Relaxed structures from a DFT study of Pt-Al divacancy in PtAl (P213)

They can include metastable forms and reference structures, such as a clean host or a free molecule. Learned potentials proposed many of the starting structures, and made any amorphous part.

A periodic cell (63 Al and 63 Pt atoms), relaxed in r2SCAN:
126
Lattice="9.7591 9.7591 0 9.7591 0 9.7591 9.7591 -9.7591 0" pbc="T T T"
Pt 5.64 0.763 0.744
Pt 10.517 -9.004 0.751
Al 11.449 -6.554 0.786
Pt 15.4 -4.161 0.798
Pt 5.636 -4.117 0.761
Pt 10.525 -4.13 0.758
Al 6.564 -1.671 0.764
Al 11.443 -1.687 0.767
Al 16.309 -1.697 0.77
Pt 10.499 0.765 0.754
Pt 15.396 0.753 0.757
Al 6.573 3.243 0.801
Al 11.434 3.201 0.76
Al 16.319 3.201 0.766
Pt 10.49 5.628 0.764
Al 11.429 8.073 0.754
Pt 9.002 -6.571 1.679
Pt 13.925 -6.575 1.687
Al 8.09 -4.117 1.678
Pt 4.12 -1.675 1.683
Pt 9.009 -1.677 1.692
Pt 13.888 -1.692 1.695
Pt 18.748 -1.711 1.689
Al 17.847 0.75 1.681
Al 3.203 0.788 1.687
Al 8.063 0.787 1.691
Al 12.959 0.757 1.68
Pt 8.969 3.206 1.713
Pt 13.884 3.196 1.684
Al 8.005 5.576 1.742
Al 12.953 5.648 1.673
Al 13.008 -4.169 1.757
Pt 11.465 -5.638 3.2
Al 15.399 -3.32 3.211
Al 10.551 -3.212 3.201
Pt 16.324 -0.76 3.187
Pt 21.195 -0.764 3.183
Pt 6.565 -0.749 3.199
Pt 11.438 -0.742 3.192
Al 5.609 1.693 3.201
Al 10.498 1.691 3.204
Al 15.406 1.677 3.202
Al 20.317 1.691 3.204
Pt 11.446 4.13 3.192
Pt 16.33 4.126 3.196
Al 10.502 6.552 3.206
Al 15.4 6.564 3.2
Pt 12.992 -8.049 4.12
Pt 8.082 -3.197 4.12
Pt 17.783 -3.23 4.112
Al 8.987 -0.754 4.116
Al 13.888 -0.775 4.118
Al 18.756 -0.761 4.118
Pt 12.953 1.682 4.121
Pt 17.848 1.69 4.12
Pt 7.987 1.785 4.12
Al 13.879 4.121 4.116
Al 18.786 4.119 4.107
Al 8.946 4.155 4.079
Pt 12.952 6.569 4.124
Al 13.864 9.019 4.114
Pt 12.983 -3.172 4.151
Pt 15.398 -8.993 5.627
Al 16.281 -6.513 5.638
Pt 15.384 -4.167 5.614
Pt 10.528 -4.127 5.626
Pt 20.276 -4.124 5.634
Al 11.448 -1.689 5.634
Al 16.306 -1.697 5.629
Al 21.193 -1.672 5.637
Pt 10.492 0.755 5.616
Pt 15.4 0.757 5.634
Pt 20.29 0.766 5.628
Al 11.432 3.205 5.632
Al 16.33 3.201 5.638
Al 21.278 3.228 5.608
Pt 15.393 5.636 5.63
Al 16.319 8.08 5.641
Al 12.99 -4.161 6.507
Al 17.822 -4.129 6.532
Al 8.075 0.766 6.547
Al 12.959 0.759 6.545
Al 22.724 0.785 6.547
Pt 13.929 -6.557 6.595
Pt 18.763 -6.559 6.557
Pt 9.007 -1.69 6.56
Pt 13.89 -1.692 6.575
Pt 18.762 -1.697 6.551
Pt 23.641 -1.675 6.559
Al 17.851 0.761 6.553
Pt 13.88 3.197 6.559
Pt 18.79 3.196 6.554
Al 12.963 5.647 6.568
Al 17.848 5.639 6.557
Pt 16.33 -5.623 8.09
Pt 21.211 -5.638 8.08
Al 15.394 -3.204 8.083
Al 20.284 -3.199 8.085
Pt 11.438 -0.756 8.061
Pt 16.321 -0.758 8.063
Pt 21.208 -0.755 8.078
Pt 26.084 -0.755 8.073
Al 10.508 1.677 8.071
Al 15.398 1.686 8.078
Al 20.285 1.684 8.075
Al 25.158 1.68 8.083
Pt 16.328 4.127 8.062
Pt 21.207 4.128 8.071
Al 15.393 6.553 8.083
Al 20.272 6.55 8.08
Pt 17.833 -8.077 9.001
Al 18.764 -5.639 8.999
Pt 12.948 -3.197 8.993
Pt 17.829 -3.192 8.998
Pt 22.727 -3.205 9.034
Al 13.869 -0.751 9.002
Al 18.757 -0.76 8.995
Al 23.64 -0.773 9.006
Pt 12.935 1.677 8.987
Pt 17.831 1.693 8.998
Pt 22.712 1.675 9.013
Al 13.886 4.106 9.017
Al 18.755 4.116 9
Al 23.634 4.121 8.997
Pt 17.818 6.552 9.022
Al 18.754 8.987 9.004

A periodic cell (63 Al and 63 Pt atoms), relaxed in r2SCAN:
126
Lattice="9.7591 9.7591 0 9.7591 0 9.7591 9.7591 -9.7591 0" pbc="T T T"
Pt 10.519 -9.037 0.716
Pt 10.546 -4.137 0.747
Pt 5.634 0.761 0.746
Pt 15.389 -4.16 0.79
Pt 5.648 -4.123 0.76
Al 6.565 -1.678 0.761
Al 11.43 -1.698 0.76
Al 16.307 -1.694 0.767
Pt 10.503 0.765 0.754
Pt 15.395 0.753 0.757
Al 6.582 3.241 0.79
Al 11.435 3.2 0.763
Al 16.341 3.199 0.776
Pt 10.492 5.627 0.763
Al 11.429 8.08 0.76
Al 3.166 0.809 1.646
Pt 9.015 -6.569 1.662
Al 12.946 -4.191 1.676
Al 8.121 -4.134 1.669
Pt 4.122 -1.677 1.685
Pt 9.004 -1.672 1.695
Pt 13.877 -1.7 1.687
Pt 18.741 -1.722 1.697
Al 8.066 0.783 1.689
Al 12.958 0.756 1.675
Al 17.863 0.762 1.674
Pt 8.966 3.204 1.717
Pt 13.887 3.196 1.682
Al 8.005 5.574 1.741
Al 12.958 5.644 1.673
Pt 13.996 -6.587 1.77
Al 20.301 1.707 3.123
Pt 11.427 -5.647 3.192
Al 10.529 -3.228 3.18
Al 15.431 -3.246 3.17
Pt 6.57 -0.769 3.2
Pt 11.444 -0.757 3.193
Pt 16.327 -0.751 3.189
Pt 21.2 -0.751 3.183
Al 5.65 1.636 3.199
Al 10.507 1.683 3.207
Al 15.405 1.68 3.201
Pt 11.447 4.127 3.192
Pt 16.319 4.132 3.198
Al 10.508 6.557 3.2
Al 15.4 6.556 3.197
Pt 12.959 -8.065 4.103
Al 13.825 -5.628 4.107
Pt 8.081 -3.197 4.123
Pt 12.954 -3.183 4.119
Pt 17.792 -3.231 4.117
Al 8.998 -0.758 4.122
Al 13.89 -0.765 4.115
Al 18.757 -0.759 4.115
Pt 12.955 1.679 4.12
Pt 17.84 1.687 4.118
Pt 8.011 1.766 4.128
Al 8.954 4.148 4.08
Al 13.877 4.117 4.121
Al 18.765 4.113 4.089
Pt 12.953 6.566 4.122
Al 13.873 9.002 4.114
Pt 15.395 -8.998 5.637
Pt 15.391 -4.188 5.557
Pt 10.505 -4.114 5.643
Pt 20.271 -4.117 5.618
Al 11.44 -1.68 5.64
Al 16.313 -1.688 5.636
Al 21.192 -1.672 5.633
Pt 10.494 0.76 5.632
Pt 15.39 0.759 5.643
Pt 20.282 0.771 5.611
Al 11.438 3.204 5.637
Al 16.323 3.204 5.637
Al 21.194 3.212 5.623
Pt 15.392 5.639 5.637
Al 16.32 8.079 5.649
Al 16.326 -6.545 5.683
Al 17.832 -4.13 6.545
Al 17.847 0.757 6.549
Pt 13.886 -6.553 6.567
Pt 18.778 -6.553 6.567
Al 12.961 -4.11 6.555
Pt 9.004 -1.679 6.57
Pt 13.896 -1.693 6.575
Pt 18.765 -1.694 6.553
Pt 23.638 -1.678 6.563
Al 8.086 0.771 6.566
Al 12.954 0.774 6.564
Al 22.715 0.769 6.551
Pt 13.887 3.193 6.566
Pt 18.768 3.199 6.556
Al 12.961 5.644 6.564
Al 17.837 5.643 6.563
Pt 21.251 -5.631 8.042
Pt 16.344 -5.626 8.1
Al 15.408 -3.204 8.079
Al 20.285 -3.217 8.087
Pt 21.201 -0.753 8.074
Pt 26.088 -0.751 8.081
Pt 11.452 -0.743 8.061
Pt 16.318 -0.744 8.074
Al 10.548 1.724 8.121
Al 15.387 1.696 8.094
Al 20.278 1.681 8.074
Al 25.167 1.686 8.09
Pt 16.316 4.132 8.072
Pt 21.202 4.131 8.075
Al 15.391 6.556 8.088
Al 20.273 6.562 8.091
Pt 17.848 -8.071 9.011
Al 18.836 -5.658 9.026
Pt 12.957 -3.192 9.005
Pt 17.839 -3.195 9.002
Pt 22.721 -3.203 9.018
Al 18.757 -0.764 8.998
Al 23.637 -0.768 9.004
Al 13.864 -0.739 9.008
Pt 12.931 1.719 9.032
Pt 17.834 1.686 8.996
Pt 22.715 1.688 9
Al 18.749 4.116 9.004
Al 23.642 4.125 9.002
Pt 17.825 6.555 9.023
Al 18.759 8.994 9.01
Al 13.844 4.087 9.054

A periodic cell (63 Al and 63 Pt atoms), relaxed in r2SCAN:
126
Lattice="9.7591 9.7591 0 9.7591 0 9.7591 9.7591 -9.7591 0" pbc="T T T"
Pt 10.525 -9.001 0.745
Pt 10.51 0.751 0.747
Al 11.49 -6.513 0.831
Pt 10.536 -4.159 0.801
Pt 5.642 -4.124 0.752
Pt 15.369 -4.138 0.767
Al 6.563 -1.677 0.762
Al 11.438 -1.694 0.772
Al 16.303 -1.693 0.761
Pt 5.631 0.762 0.751
Pt 15.395 0.754 0.756
Al 6.555 3.2 0.773
Al 11.442 3.202 0.758
Al 16.322 3.205 0.76
Pt 10.515 5.64 0.755
Al 11.443 8.084 0.752
Pt 9.089 -6.571 1.745
Pt 13.877 -6.531 1.699
Al 8.107 -4.132 1.687
Pt 4.126 -1.671 1.686
Pt 9.008 -1.684 1.692
Pt 13.874 -1.709 1.694
Pt 18.758 -1.69 1.677
Al 12.964 0.749 1.68
Al 3.206 0.815 1.699
Al 8.072 0.766 1.675
Al 17.847 0.761 1.676
Pt 9.016 3.193 1.67
Pt 13.884 3.197 1.679
Al 8.068 5.639 1.673
Al 12.963 5.647 1.673
Al 12.916 -4.221 1.831
Pt 16.35 -5.598 3.185
Al 15.344 -3.25 3.222
Al 10.577 -3.24 3.18
Pt 16.322 -0.764 3.183
Pt 21.203 -0.781 3.184
Pt 6.555 -0.731 3.197
Pt 11.426 -0.727 3.19
Al 10.511 1.686 3.202
Al 15.403 1.673 3.198
Al 20.325 1.657 3.2
Al 5.591 1.753 3.219
Pt 11.441 4.125 3.195
Pt 16.315 4.122 3.187
Al 10.511 6.55 3.202
Al 15.404 6.568 3.194
Pt 12.929 -8.048 4.134
Pt 8.076 -3.187 4.116
Pt 17.821 -3.19 4.125
Pt 12.931 -3.139 4.147
Al 8.995 -0.757 4.12
Al 13.879 -0.761 4.117
Al 18.761 -0.762 4.113
Pt 8.062 1.687 4.119
Pt 12.955 1.685 4.122
Pt 17.846 1.688 4.115
Al 8.986 4.119 4.117
Al 13.874 4.119 4.119
Al 18.744 4.123 4.102
Pt 12.957 6.562 4.124
Al 13.87 9.009 4.114
Pt 10.528 -4.19 5.545
Pt 15.375 -8.998 5.621
Al 16.272 -6.53 5.591
Pt 15.353 -4.151 5.597
Pt 20.271 -4.123 5.637
Al 11.429 -1.689 5.638
Al 16.298 -1.697 5.629
Al 21.196 -1.677 5.641
Pt 10.511 0.761 5.641
Pt 15.404 0.759 5.635
Pt 20.283 0.765 5.629
Al 11.434 3.204 5.645
Al 16.325 3.201 5.641
Al 21.28 3.241 5.617
Pt 15.39 5.635 5.632
Al 16.319 8.083 5.638
Al 12.972 -4.161 6.493
Al 17.822 -4.123 6.546
Pt 13.918 -6.562 6.584
Pt 18.748 -6.564 6.561
Pt 9.011 -1.704 6.562
Pt 13.886 -1.69 6.568
Pt 18.757 -1.691 6.557
Pt 23.64 -1.684 6.563
Al 8.072 0.766 6.553
Al 12.963 0.756 6.552
Al 17.848 0.764 6.555
Al 22.724 0.78 6.557
Pt 13.884 3.196 6.565
Pt 18.789 3.203 6.551
Al 12.957 5.645 6.572
Al 17.844 5.638 6.55
Pt 16.329 -5.631 8.063
Pt 21.205 -5.633 8.081
Al 15.391 -3.214 8.062
Al 20.278 -3.204 8.09
Pt 11.437 -0.757 8.067
Pt 16.326 -0.763 8.064
Pt 21.209 -0.757 8.074
Pt 26.083 -0.75 8.066
Al 10.516 1.693 8.084
Al 15.4 1.679 8.085
Al 20.29 1.684 8.073
Al 25.154 1.678 8.072
Pt 16.322 4.126 8.072
Pt 21.205 4.13 8.076
Al 20.279 6.549 8.067
Al 15.385 6.556 8.091
Pt 17.829 -8.061 9.017
Al 18.768 -5.645 9.016
Pt 12.946 -3.195 8.987
Pt 17.836 -3.202 9.008
Pt 22.704 -3.212 9.042
Al 13.876 -0.756 9.001
Al 18.759 -0.77 8.998
Al 23.636 -0.777 9.009
Pt 12.947 1.682 8.988
Pt 17.841 1.688 8.993
Pt 22.713 1.674 9.019
Al 13.871 4.112 9.018
Al 18.757 4.123 8.989
Al 23.638 4.123 8.985
Pt 17.825 6.563 9.001
Al 18.752 9.002 8.997

A periodic cell (63 Al and 63 Pt atoms), relaxed in r2SCAN:
126
Lattice="9.7591 9.7591 0 9.7591 0 9.7591 9.7591 -9.7591 0" pbc="T T T"
Al 6.515 -1.63 0.733
Pt 10.52 0.751 0.74
Al 11.445 3.205 0.749
Pt 10.517 5.636 0.746
Pt 10.51 -9.006 0.752
Al 11.469 -6.559 0.798
Pt 5.631 -4.124 0.752
Pt 10.515 -4.136 0.761
Pt 15.382 -4.12 0.768
Al 11.434 -1.69 0.76
Al 16.311 -1.685 0.76
Pt 15.393 0.752 0.756
Al 6.54 3.231 0.772
Al 16.315 3.203 0.757
Al 11.45 8.088 0.757
Al 3.25 0.759 1.648
Pt 8.995 -6.57 1.676
Pt 13.949 -6.626 1.688
Al 12.985 -4.159 1.75
Al 8.072 -4.119 1.675
Pt 8.995 -1.694 1.679
Pt 13.873 -1.693 1.689
Pt 18.76 -1.691 1.679
Pt 4.154 -1.639 1.675
Al 8.102 0.761 1.666
Al 12.964 0.752 1.683
Al 17.84 0.755 1.68
Pt 9.02 3.188 1.662
Pt 13.882 3.193 1.682
Al 8.078 5.639 1.674
Al 12.963 5.648 1.676
Pt 6.552 -0.666 3.118
Pt 11.457 -5.626 3.206
Pt 16.352 -5.6 3.187
Al 10.528 -3.206 3.204
Al 15.351 -3.245 3.234
Pt 16.317 -0.769 3.188
Pt 21.195 -0.76 3.182
Pt 11.43 -0.745 3.189
Al 10.516 1.678 3.2
Al 15.403 1.675 3.202
Al 20.311 1.693 3.194
Pt 11.437 4.121 3.192
Pt 16.321 4.124 3.198
Al 10.52 6.558 3.198
Al 15.404 6.583 3.19
Al 5.605 1.754 3.273
Pt 12.959 -8.079 4.118
Pt 8.06 -3.182 4.122
Pt 17.825 -3.196 4.122
Al 8.984 -0.762 4.113
Al 13.874 -0.774 4.124
Al 18.755 -0.763 4.117
Pt 8.066 1.682 4.12
Pt 12.95 1.683 4.125
Pt 17.846 1.682 4.119
Al 8.988 4.116 4.114
Al 13.873 4.122 4.114
Al 18.77 4.114 4.108
Pt 12.953 6.577 4.112
Al 13.88 9.027 4.096
Pt 12.945 -3.167 4.162
Pt 15.388 -9.004 5.647
Al 16.272 -6.529 5.602
Pt 15.359 -4.153 5.612
Pt 10.514 -4.134 5.622
Pt 20.272 -4.124 5.637
Al 11.442 -1.684 5.645
Al 16.303 -1.694 5.635
Al 21.193 -1.676 5.636
Pt 10.513 0.75 5.636
Pt 15.393 0.75 5.63
Pt 20.272 0.757 5.626
Al 11.435 3.199 5.648
Al 16.324 3.187 5.641
Al 21.274 3.224 5.601
Pt 15.392 5.63 5.626
Al 16.31 8.086 5.63
Al 12.984 -4.156 6.522
Al 17.819 -4.123 6.545
Al 22.718 0.771 6.543
Pt 13.915 -6.572 6.601
Pt 18.748 -6.57 6.554
Pt 9.002 -1.694 6.558
Pt 13.891 -1.683 6.587
Pt 18.744 -1.694 6.571
Pt 23.641 -1.691 6.556
Al 8.076 0.756 6.555
Al 12.965 0.758 6.566
Al 17.836 0.765 6.569
Pt 13.885 3.191 6.559
Pt 18.784 3.181 6.567
Al 12.957 5.639 6.566
Al 17.843 5.627 6.555
Pt 16.326 -5.63 8.067
Pt 21.213 -5.649 8.082
Al 15.392 -3.202 8.072
Al 20.277 -3.202 8.085
Pt 11.458 -0.753 8.077
Pt 21.199 -0.756 8.069
Pt 26.075 -0.763 8.071
Pt 16.31 -0.727 8.099
Al 15.365 1.635 8.121
Al 10.515 1.681 8.084
Al 20.279 1.676 8.074
Al 25.154 1.678 8.083
Pt 16.314 4.115 8.062
Pt 21.207 4.121 8.064
Al 15.388 6.548 8.082
Al 20.286 6.559 8.071
Pt 17.826 -8.08 8.997
Al 18.763 -5.646 8.996
Pt 12.956 -3.178 9.001
Pt 17.82 -3.201 9
Pt 22.709 -3.215 9.027
Al 18.733 -0.753 9.004
Al 23.632 -0.775 8.999
Pt 12.975 1.674 9.026
Pt 22.709 1.667 9.014
Al 13.886 4.09 9.025
Al 18.756 4.114 8.982
Al 23.632 4.124 8.99
Pt 17.826 6.559 8.999
Al 18.76 8.993 8.991
Al 13.934 -0.695 9.06
Pt 17.749 1.688 9.063

A periodic cell (63 Al and 63 Pt atoms), relaxed in r2SCAN:
126
Lattice="9.7591 9.7591 0 9.7591 0 9.7591 9.7591 -9.7591 0" pbc="T T T"
Pt 5.646 0.764 0.746
Pt 10.513 -9.008 0.76
Al 11.438 -6.564 0.764
Pt 15.405 -4.151 0.79
Pt 5.631 -4.125 0.751
Pt 10.524 -4.129 0.753
Al 6.567 -1.672 0.752
Al 11.44 -1.676 0.757
Al 16.331 -1.679 0.794
Pt 10.505 0.77 0.754
Pt 15.398 0.751 0.755
Al 11.437 3.205 0.762
Al 16.321 3.192 0.769
Al 6.592 3.251 0.801
Pt 10.496 5.63 0.757
Al 11.423 8.078 0.77
Pt 9.001 -6.572 1.685
Pt 13.962 -6.566 1.744
Al 8.085 -4.123 1.68
Al 12.984 -4.134 1.692
Pt 4.141 -1.688 1.667
Pt 9.01 -1.677 1.686
Pt 13.882 -1.69 1.68
Pt 18.762 -1.692 1.678
Al 17.867 0.717 1.75
Al 3.203 0.764 1.673
Al 8.073 0.79 1.687
Al 12.962 0.762 1.672
Pt 8.97 3.217 1.717
Pt 13.884 3.195 1.684
Al 8.032 5.612 1.74
Al 12.948 5.646 1.674
Pt 11.43 -5.649 3.182
Al 10.53 -3.202 3.197
Al 15.474 -3.223 3.179
Pt 6.573 -0.764 3.196
Pt 11.449 -0.749 3.195
Pt 16.329 -0.748 3.21
Pt 21.239 -0.724 3.179
Al 20.234 1.628 3.223
Al 5.652 1.653 3.198
Al 10.51 1.695 3.201
Al 15.416 1.67 3.201
Pt 11.439 4.148 3.19
Pt 16.31 4.139 3.19
Al 10.483 6.625 3.212
Al 15.394 6.558 3.199
Pt 12.95 -8.066 4.12
Al 13.856 -5.632 4.104
Pt 8.079 -3.196 4.123
Pt 12.969 -3.183 4.114
Pt 17.833 -3.22 4.107
Al 8.996 -0.755 4.116
Al 13.908 -0.764 4.108
Pt 12.955 1.679 4.117
Pt 8.014 1.771 4.125
Al 13.869 4.122 4.116
Al 18.753 4.112 4.118
Al 8.953 4.165 4.072
Pt 12.947 6.572 4.118
Al 13.872 8.997 4.114
Pt 17.829 1.719 4.157
Pt 15.399 -9 5.635
Pt 15.392 -4.177 5.559
Pt 10.518 -4.122 5.632
Pt 20.264 -4.115 5.623
Al 11.454 -1.681 5.641
Al 16.386 -1.673 5.604
Al 21.146 -1.654 5.592
Pt 20.244 0.722 5.601
Pt 10.498 0.754 5.618
Pt 15.405 0.753 5.633
Al 11.432 3.206 5.622
Al 16.316 3.198 5.638
Al 21.18 3.185 5.63
Pt 15.393 5.638 5.633
Al 16.318 8.08 5.647
Al 16.316 -6.539 5.669
Al 17.828 -4.109 6.526
Al 17.867 0.713 6.508
Al 22.703 0.754 6.539
Pt 13.875 -6.569 6.561
Pt 18.768 -6.556 6.559
Al 12.966 -4.113 6.554
Pt 9.007 -1.683 6.564
Pt 13.917 -1.697 6.554
Pt 18.797 -1.698 6.604
Pt 23.632 -1.685 6.554
Al 8.082 0.768 6.562
Al 12.966 0.758 6.551
Pt 13.877 3.195 6.558
Pt 18.767 3.187 6.568
Al 12.953 5.646 6.553
Al 17.843 5.64 6.561
Pt 16.325 -5.626 8.085
Pt 21.204 -5.636 8.065
Al 15.405 -3.2 8.07
Al 20.279 -3.203 8.075
Pt 16.327 -0.754 8.063
Pt 21.209 -0.751 8.067
Pt 26.089 -0.756 8.08
Pt 11.45 -0.75 8.065
Al 10.513 1.674 8.076
Al 15.402 1.686 8.073
Al 20.269 1.667 8.066
Al 25.162 1.681 8.087
Pt 16.323 4.125 8.067
Pt 21.199 4.123 8.064
Al 15.394 6.559 8.083
Al 20.272 6.558 8.087
Pt 17.837 -8.084 9.024
Al 18.759 -5.646 8.998
Pt 12.953 -3.187 9.001
Pt 17.827 -3.206 9.015
Pt 22.721 -3.198 9.008
Al 13.881 -0.753 8.989
Al 18.757 -0.756 8.994
Al 23.644 -0.767 9
Pt 12.95 1.696 9.017
Pt 17.826 1.686 8.99
Pt 22.707 1.681 8.992
Al 13.884 4.114 9.009
Al 18.75 4.119 9.007
Al 23.629 4.12 8.997
Pt 17.818 6.554 9.012
Al 18.758 8.986 9.019

A periodic cell (63 Al and 63 Pt atoms), relaxed in r2SCAN:
126
Lattice="9.7591 9.7591 0 9.7591 0 9.7591 9.7591 -9.7591 0" pbc="T T T"
Pt 10.497 -9.012 0.742
Al 11.416 -6.56 0.747
Al 11.431 8.068 0.742
Pt 15.407 -4.153 0.754
Pt 5.647 -4.111 0.762
Pt 10.529 -4.121 0.778
Al 6.57 -1.657 0.781
Al 11.471 -1.709 0.808
Al 16.311 -1.706 0.789
Pt 15.381 0.727 0.752
Pt 5.659 0.778 0.765
Pt 10.514 0.755 0.77
Al 6.598 3.244 0.768
Al 11.439 3.202 0.755
Al 16.311 3.198 0.764
Pt 10.497 5.629 0.751
Pt 13.909 -6.63 1.547
Pt 8.993 -6.582 1.68
Al 8.092 -4.116 1.693
Pt 4.125 -1.683 1.682
Pt 9.01 -1.664 1.71
Pt 18.754 -1.705 1.688
Al 3.191 0.743 1.657
Al 12.972 0.73 1.692
Al 17.817 0.729 1.681
Al 8.068 0.801 1.705
Pt 8.975 3.212 1.708
Pt 13.884 3.193 1.675
Al 8.022 5.585 1.731
Al 12.956 5.642 1.663
Al 13.032 -4.207 1.789
Pt 13.911 -1.799 1.791
Pt 11.393 -5.629 3.161
Al 10.561 -3.182 3.24
Pt 11.484 -0.79 3.21
Pt 16.295 -0.787 3.207
Pt 21.181 -0.769 3.181
Pt 6.555 -0.72 3.212
Al 10.506 1.686 3.202
Al 15.385 1.654 3.199
Al 20.257 1.657 3.19
Al 5.578 1.8 3.246
Pt 11.447 4.129 3.186
Pt 16.318 4.117 3.194
Al 10.512 6.549 3.196
Al 15.404 6.569 3.202
Al 15.401 -3.508 3.251
Pt 14.078 -5.596 4.019
Pt 12.897 -8.143 4.095
Pt 8.07 -3.188 4.125
Pt 17.808 -3.223 4.107
Al 8.992 -0.751 4.118
Al 18.74 -0.767 4.124
Pt 12.951 1.678 4.123
Pt 17.82 1.678 4.119
Pt 7.991 1.781 4.134
Al 13.875 4.118 4.111
Al 18.754 4.119 4.114
Al 8.962 4.155 4.074
Pt 12.952 6.567 4.117
Al 13.871 8.998 4.112
Al 13.853 -0.836 4.157
Pt 15.378 -8.998 5.632
Al 16.194 -6.461 5.552
Pt 10.55 -4.117 5.596
Pt 20.28 -4.115 5.637
Al 11.505 -1.747 5.583
Al 21.195 -1.673 5.64
Pt 10.499 0.734 5.607
Pt 15.394 0.76 5.641
Pt 20.273 0.761 5.636
Al 11.413 3.195 5.62
Al 16.322 3.204 5.638
Al 21.26 3.238 5.585
Pt 15.392 5.641 5.631
Al 16.323 8.089 5.646
Pt 15.473 -4.035 5.731
Al 16.325 -1.668 5.661
Al 12.993 -4.117 6.348
Pt 18.731 -6.546 6.534
Al 8.07 0.774 6.546
Al 12.956 0.752 6.541
Pt 13.873 -6.59 6.638
Al 17.86 -4.093 6.575
Pt 9.021 -1.685 6.553
Pt 13.866 -1.71 6.55
Pt 18.785 -1.671 6.576
Pt 23.635 -1.677 6.562
Al 17.846 0.771 6.562
Al 22.707 0.763 6.556
Pt 13.872 3.193 6.55
Pt 18.795 3.213 6.552
Al 12.961 5.648 6.561
Al 17.845 5.647 6.556
Pt 11.449 -0.75 8.05
Al 10.495 1.675 8.045
Pt 16.338 -5.635 8.086
Pt 21.189 -5.638 8.054
Al 15.427 -3.165 8.11
Al 20.296 -3.193 8.099
Pt 21.225 -0.755 8.104
Pt 26.085 -0.759 8.079
Pt 16.328 -0.72 8.096
Al 15.393 1.689 8.085
Al 20.296 1.694 8.075
Al 25.175 1.686 8.077
Pt 16.33 4.125 8.057
Pt 21.223 4.155 8.057
Al 15.406 6.563 8.069
Al 20.297 6.562 8.06
Pt 17.831 -8.075 9.006
Al 18.761 -5.636 9
Pt 12.955 -3.191 8.989
Pt 17.86 -3.175 9.036
Pt 22.738 -3.208 9.039
Al 13.883 -0.753 9.005
Al 23.645 -0.788 9.022
Al 18.774 -0.748 9.016
Pt 12.925 1.674 8.991
Pt 17.854 1.7 8.998
Pt 22.717 1.68 9.017
Al 13.873 4.122 8.961
Al 18.773 4.128 8.985
Al 23.64 4.145 8.997
Pt 17.84 6.567 9.008
Al 18.76 8.991 8.993
